Relaxed structures from a DFT study of interstitial H near the interface of Si3N4 on Si(001)

They can include metastable forms and reference structures, such as a clean host or a free molecule. Learned potentials proposed many of the starting structures, and made any amorphous part.

A periodic cell (H37N144Si326, charge -1), relaxed in HSE06:
507
Lattice="11.5491 11.5491 0 -11.5491 11.5491 0 0.5542 0.4135 28.1478" pbc="T T T"
Si -4.988 8.94 0.038
N 6.638 10.854 0.024
N -4.683 15.142 0.03
N -0.145 5.001 0.131
N -5.016 10.629 0.122
N 6.749 15.165 0.053
N -0.123 16.575 0.111
H 0.109 17.549 0.253
H 0.137 5.944 0.352
N 4.172 11.794 0.546
Si 9.594 12.234 0.461
N -7.519 15.512 0.47
N 4.002 15.519 0.492
N -7.422 11.749 0.576
Si -1.838 12.01 0.805
Si -1.634 4.485 0.952
Si -1.827 8.469 0.974
H 8.603 11.275 0.984
Si -1.614 16.14 0.994
Si -1.821 20.131 1.003
Si 2.466 3.473 1.127
Si -9.041 11.519 1.238
Si 2.566 11.533 1.224
Si 2.454 15.028 1.16
Si -5.913 15.396 1.207
Si 2.845 7.754 1.341
Si 5.585 15.415 1.269
Si -5.927 11.414 1.408
Si 5.683 11.516 1.37
Si 2.826 19.274 1.37
Si 5.247 7.935 1.516
Si -6.331 7.844 1.564
Si -1.646 2.318 2.205
Si -1.587 13.929 2.217
Si 2.14 5.678 2.337
Si -1.781 6.355 2.342
Si 2.122 17.217 2.377
Si -1.762 17.995 2.37
Si -1.892 10.207 2.489
Si -5.644 17.424 2.477
Si -5.659 5.843 2.551
Si -9.37 9.634 2.611
Si 2.204 9.661 2.584
Si 9.891 10.271 2.594
Si -5.569 13.486 2.556
Si 5.973 13.526 2.607
Si -9.297 13.361 2.691
Si 2.265 13.356 2.706
Si -5.809 9.689 2.939
Si 5.825 9.761 2.895
Si 0.181 6.042 3.68
Si -3.524 13.717 3.716
Si 8.025 13.693 3.749
Si 0.183 17.603 3.727
Si 0.166 2.08 3.753
Si -3.651 6.05 3.781
Si 0.128 9.882 3.769
Si 0.197 13.688 3.791
Si -3.658 17.624 3.761
Si 3.99 5.802 3.865
Si 7.961 9.865 3.916
Si 3.966 17.333 3.913
Si 0.188 21.29 3.903
Si -3.7 9.853 3.957
Si -7.413 13.487 4.042
Si 4.131 13.484 4.075
Si -7.682 9.739 4.229
Si 3.924 9.766 4.185
Si -3.612 4.075 5.123
Si 0.176 4.069 5.07
Si 0.18 7.913 5.127
Si -3.619 15.641 5.103
Si 0.185 15.647 5.114
Si 0.19 0.175 5.201
Si -3.677 7.888 5.246
Si 7.877 7.913 5.227
Si -3.65 11.826 5.224
Si 0.171 11.767 5.199
Si 7.905 11.8 5.232
Si 3.987 7.728 5.293
Si -7.49 15.493 5.276
Si 4.052 15.482 5.317
Si 3.966 19.257 5.34
Si 0.238 19.393 5.256
Si -7.535 11.682 5.494
Si 4.02 11.671 5.505
Si 2.065 4.025 6.531
Si -1.707 4.052 6.51
Si -1.723 15.607 6.514
Si -5.599 7.838 6.607
Si 5.957 7.845 6.591
Si -1.721 7.86 6.551
Si 2.046 7.856 6.585
Si -1.736 11.729 6.601
Si 9.827 11.722 6.6
Si -5.525 15.585 6.55
Si 2.067 15.576 6.574
Si 6.03 15.577 6.568
Si -1.729 19.398 6.571
Si -5.529 11.74 6.684
Si 2.022 11.745 6.69
Si 6.028 11.729 6.693
Si -9.522 11.751 6.699
Si 2.078 19.355 6.689
Si -1.724 2.145 7.914
Si -1.722 5.944 7.93
Si 2.067 5.932 7.929
Si -1.734 13.7 7.917
Si -1.736 17.49 7.947
Si 2.056 2.159 7.981
Si -5.568 5.928 7.966
Si -9.466 9.765 7.991
Si -5.57 9.759 7.976
Si -1.736 9.768 7.951
Si 2.074 9.761 7.971
Si 5.978 9.751 7.98
Si -5.564 13.702 7.976
Si 2.049 13.696 7.99
Si 5.988 13.691 7.985
Si 2.089 17.447 8.009
Si -5.572 17.484 7.952
Si -1.735 21.315 7.958
Si 0.151 2.153 9.343
Si -3.646 5.944 9.311
Si 0.18 5.935 9.322
Si 4.014 5.953 9.272
Si -3.658 9.739 9.34
Si 0.174 9.744 9.35
Si 7.891 9.737 9.344
Si -7.517 9.772 9.316
Si 4.023 9.767 9.306
Si -7.53 13.707 9.295
Si -3.636 13.701 9.317
Si 0.143 13.698 9.348
Si 4.019 13.698 9.3
Si 7.922 13.697 9.317
Si -3.66 17.491 9.318
Si 0.168 17.476 9.346
Si 4.039 17.485 9.317
Si 0.176 21.294 9.357
Si -7.522 11.736 10.597
Si -3.653 11.733 10.603
Si 0.171 11.723 10.626
Si 4.021 11.727 10.596
Si 7.897 11.731 10.604
Si 11.725 11.727 10.625
Si -3.659 4.063 10.716
Si 0.178 4.065 10.733
Si 4.006 4.074 10.679
Si -3.671 7.816 10.738
Si 0.183 7.815 10.741
Si 4.016 7.839 10.695
Si -3.667 15.612 10.721
Si 0.17 15.605 10.748
Si 4.016 15.603 10.702
Si -3.674 19.364 10.742
Si 4.025 19.391 10.707
Si 0.183 19.364 10.751
Si -5.592 11.772 11.925
Si 5.954 11.768 11.922
Si -1.747 11.672 11.966
Si 9.806 11.672 11.963
Si -9.438 11.754 11.956
Si 2.106 11.751 11.957
Si -5.631 15.634 12.046
Si -1.741 4.074 12.085
Si 2.117 4.081 12.093
Si -5.622 7.826 12.104
Si -1.747 7.784 12.104
Si 2.122 7.827 12.119
Si 5.919 7.824 12.098
Si -1.749 15.618 12.095
Si 2.115 15.624 12.1
Si 5.93 15.624 12.055
Si -1.749 19.33 12.109
Si 2.125 19.377 12.124
Si -5.564 9.868 13.279
Si 2.074 9.851 13.329
Si 5.979 9.865 13.276
Si -1.74 13.606 13.27
Si 9.815 13.609 13.26
Si -5.662 13.675 13.315
Si 5.89 13.666 13.319
Si 2.08 21.405 13.328
Si 2.152 2.104 13.35
Si -1.751 9.757 13.354
Si 9.8 9.757 13.352
Si 2.146 13.647 13.356
Si -1.743 5.918 13.589
Si 2.141 5.93 13.601
Si 5.885 5.912 13.564
Si -1.745 17.465 13.596
Si 2.142 17.477 13.603
Si 5.888 17.459 13.564
Si -3.692 13.571 14.531
Si 7.865 13.567 14.524
Si 0.184 2.024 14.588
Si -7.497 10.019 14.569
Si 4.047 10.016 14.568
Si 0.179 13.57 14.597
Si -3.681 9.738 14.683
Si 7.867 9.735 14.675
Si 0.158 9.775 14.715
Si 0.163 21.327 14.71
Si -7.52 13.742 14.79
Si 4.027 13.738 14.79
Si -3.731 5.846 14.92
Si -3.734 17.393 14.925
Si 0.212 5.924 14.985
Si 0.214 17.47 14.988
Si 4.026 5.923 15.113
Si 4.027 17.471 15.113
Si -3.7 11.723 15.925
Si 7.856 11.719 15.916
Si -7.433 8.219 15.972
Si 4.112 8.218 15.974
Si 0.09 11.723 16.021
Si 11.647 11.726 16.014
Si 0.172 3.789 16.093
Si 7.773 7.867 16.15
Si -7.532 11.828 16.123
Si 4.008 11.823 16.123
Si -3.685 15.286 16.084
Si 0.169 15.336 16.102
Si 7.871 15.287 16.07
Si -3.774 7.866 16.152
Si 0.281 7.977 16.249
Si 0.29 19.528 16.242
Si -7.551 15.356 16.571
Si 3.994 15.354 16.57
H -1.942 9.799 17.144
H 9.623 9.809 17.115
Si -1.749 3.149 17.279
Si -1.811 8.309 17.323
Si -1.866 12.223 17.287
Si 9.69 12.228 17.275
Si -1.753 14.697 17.288
Si -1.803 19.869 17.303
Si 2.347 8.678 17.395
Si -5.519 11.706 17.389
Si 6.03 11.702 17.369
Si -9.554 11.79 17.391
Si 1.986 11.785 17.4
Si 2.353 20.233 17.392
Si -5.646 8.532 17.461
Si 5.901 8.529 17.462
Si 6.171 14.769 17.63
Si 1.815 3.314 17.726
Si -5.381 14.766 17.653
Si 1.809 14.855 17.737
N -5.466 10.134 18.168
N 6.085 10.135 18.16
N -9.435 10.25 18.249
N 2.101 10.243 18.254
N 6.282 13.104 18.429
N 1.638 1.645 18.465
N 2.768 7.433 18.545
N -5.27 13.103 18.462
N 1.621 13.187 18.477
N 2.769 18.991 18.546
N -5.903 7.386 18.74
N 5.644 7.384 18.743
H -5.172 6.686 18.819
H 6.373 6.682 18.817
N -1.74 3.993 18.864
N 1.342 4.531 18.929
H 0.038 7.189 18.881
H -4.736 10.094 18.887
H 6.824 10.101 18.87
N -1.743 15.543 18.873
N -4.898 15.885 18.948
N 6.652 15.89 18.925
N 1.338 16.067 18.946
H 0.042 18.754 18.886
N 4.02 5.099 19.432
Si 4.171 6.834 19.414
N -0.42 9.871 19.436
Si -1.62 11.135 19.402
Si 9.949 11.155 19.389
N 4.015 16.658 19.422
Si 4.174 18.39 19.41
N -0.4 21.436 19.429
Si 1.355 7.329 19.534
Si 1.359 18.895 19.539
Si -1.726 8.696 19.64
Si -1.71 20.266 19.611
Si -3.321 4.071 19.659
Si -0.213 4.246 19.75
Si -3.32 15.617 19.675
Si 1.239 10.141 19.787
Si -0.218 15.791 19.761
Si 1.26 21.704 19.787
Si 0.805 1.371 20.035
Si 0.777 12.91 20.042
N -2.788 10.059 20.141
N 8.773 10.078 20.114
N -0.881 12.409 20.214
N 10.697 12.419 20.2
Si -5.13 13.248 20.224
Si 6.404 13.248 20.186
Si -6.177 15.856 20.195
Si 5.368 15.855 20.165
Si 2.473 4.892 20.262
Si 2.474 16.453 20.259
H -1.503 13.186 20.401
N 1.632 8.726 20.545
H 10.085 13.186 20.453
N 1.645 20.288 20.55
N 0.53 2.93 20.642
N -3.723 14.18 20.619
N 7.808 14.177 20.592
N -6.437 14.262 20.711
N 5.082 14.257 20.651
N 0.494 14.465 20.657
N 1.739 6.327 20.812
N -9.933 11.542 20.794
N 1.583 11.528 20.796
N 1.743 17.888 20.814
H 3.965 10.245 20.858
H -7.528 10.259 20.878
N -2.249 7.748 21.017
H 6.142 8.68 20.993
N -2.244 19.311 20.976
N -3.149 5.047 21.079
H -5.411 8.673 21.057
N -3.153 16.604 21.086
N 4.145 7.171 21.186
N 4.155 18.717 21.185
N -0.592 5.06 21.259
N -0.6 16.611 21.269
Si 2.566 7.715 21.534
N -5.546 12.124 21.514
N 5.963 12.12 21.464
Si 2.58 19.272 21.535
H -5.001 5.749 21.603
Si -3.188 9.206 21.624
Si 8.355 9.216 21.583
N 5.781 16.641 21.642
H -5.028 17.35 21.605
Si -1.942 6.131 21.716
N -4.915 9.232 21.747
N 6.626 9.238 21.692
N -5.767 16.664 21.665
Si -1.95 17.705 21.687
N 3.099 4.381 21.81
N 3.095 15.928 21.805
N -7.543 10.407 21.886
N 3.973 10.4 21.865
Si -0.281 3.485 22.031
Si -0.309 15.032 22.043
Si -3.248 15.148 22
Si 8.312 15.127 21.969
Si 4.852 13.353 22.105
Si 4.282 5.706 22.218
Si 5.687 10.578 22.249
Si -8.879 11.482 22.227
Si 2.639 11.475 22.22
Si -6.654 13.351 22.169
Si 4.297 17.247 22.207
N -1.75 2.753 22.307
Si -5.835 10.584 22.301
N 3.144 13.131 22.333
N -8.366 13.132 22.359
N -1.772 14.322 22.383
H 0.032 8.752 22.533
H 0.05 20.3 22.507
Si 2.511 3.113 22.835
H 11.067 11.455 22.751
H -0.542 11.587 22.813
Si 2.493 14.665 22.826
N -0.251 7.939 23.063
N 2.394 8.06 23.122
N -0.242 19.503 23.058
N 2.413 19.629 23.121
N 0.835 3.063 23.205
N 8.96 9.529 23.212
N 0.813 14.606 23.218
N -2.576 9.52 23.254
N -2.275 17.979 23.417
N -2.236 6.357 23.467
N 8.018 15.298 23.675
N -3.55 15.371 23.71
N -9.443 10.848 23.791
N 2.083 10.842 23.794
N -0.669 11.534 23.821
N 10.912 11.463 23.755
N 8.214 12.464 23.78
N -6.102 13.584 23.828
N 5.416 13.599 23.751
Si 9.138 13.91 23.828
Si -1.734 19.64 23.833
N 4.212 5.953 23.922
Si -1.736 8.045 23.856
N -3.326 12.495 23.876
Si -2.446 13.968 23.911
N 4.254 17.482 23.916
Si 1.111 18.983 23.95
Si 1.095 7.405 23.956
N -5.488 10.821 24.011
N 6.031 10.827 23.954
Si 9.244 11.073 24.128
N 1.383 17.345 24.108
N 1.33 5.767 24.151
Si -2.326 11.074 24.194
H 4.413 7.93 24.264
Si 2.65 9.249 24.307
Si 6.568 12.442 24.343
H 4.426 19.466 24.26
Si 2.669 20.812 24.313
N 3.095 3.529 24.368
N 3.075 15.075 24.365
Si -3.108 5.201 24.545
Si -4.961 12.429 24.459
H 0.631 16.822 24.547
Si -3.165 16.892 24.487
H 0.589 5.263 24.653
N -7.249 8.827 24.692
N 4.289 8.845 24.686
Si 2.852 16.75 24.747
Si 0.801 23.113 24.749
Si 0.426 2.786 24.836
Si 2.82 5.193 24.759
Si 0.792 11.547 24.774
Si 0.433 14.308 24.843
N -4.453 6.216 24.916
N -4.514 17.864 24.907
N -1.234 2.389 24.97
Si 5.484 5.657 25.035
Si 4.46 14.329 25.044
Si 5.526 17.155 25.026
N -1.273 14.089 25.074
Si -7.082 14.346 25.08
N 1.397 8.443 25.324
Si -5.984 9.762 25.292
Si 5.566 9.786 25.257
N 1.401 20.007 25.326
N 1.307 1.504 25.501
N 1.284 13.042 25.532
N -1.45 8.396 25.57
N -1.458 19.989 25.551
N 8.822 10.889 25.816
N -6.33 15.705 25.8
N 5.224 15.662 25.792
N 0.273 4.026 25.946
N -2.749 10.834 25.865
N 0.398 15.646 25.909
N -2.43 16.468 26.016
N -2.495 4.593 26.077
N 0.342 10.72 26.148
N 6.535 12.609 26.072
N 0.337 22.301 26.125
N -4.978 12.555 26.2
N -4.558 8.82 26.279
N 6.996 8.89 26.262
Si 0.112 9.044 26.266
N -7.624 13.273 26.317
N 3.912 13.261 26.285
Si -1.247 15.297 26.257
Si 0.112 20.633 26.254
Si -1.445 3.236 26.445
Si -4.737 7.044 26.438
Si -2.728 9.224 26.363
Si 8.83 9.284 26.357
N 2.779 5.324 26.492
Si 6.762 7.116 26.456
N -6.795 10.567 26.525
N 4.799 10.576 26.53
N 2.828 16.886 26.486
N 5.185 6.535 26.578
N 5.231 18.041 26.569
Si 8.022 12.122 26.838
Si -9.254 13.274 26.928
Si 2.305 13.268 26.936
H -7.505 10.024 26.992
H 4.067 10.045 26.978
Si -3.556 11.931 27.046
Si -6.521 12.171 27.007
Si 5.051 12.192 26.968
Si 1.343 4.54 27.136
Si 4.41 5.077 27.074
Si 4.45 16.599 27.075
Si 1.427 16.127 27.16
N 9.127 13.352 27.306
N -3.66 6.589 27.642
H -1.314 14.816 27.638
Si -2.973 5.04 27.682
Si -2.954 16.692 27.686
N -3.738 18.199 27.689
H -0.868 3.344 27.848
Si 0.448 11.082 27.827
Si 0.386 22.691 27.809
N 2.063 3.182 27.929
N -2.522 12.866 27.915
N 2.063 14.732 27.938
H -3.077 7.316 28.035
N 0.053 9.263 28.029
N -9.559 11.908 28.003
N 2.04 11.889 27.995
H 7.496 14.609 27.973
N 0.033 20.869 28.015
H 3.006 8.362 28.064
N -2.704 9.018 28.073
N 8.838 9.11 28.077
Si 7.129 9.537 28.141
H -3.808 14.586 28.099
H -3.182 18.947 28.092
H 2.996 19.866 28.088
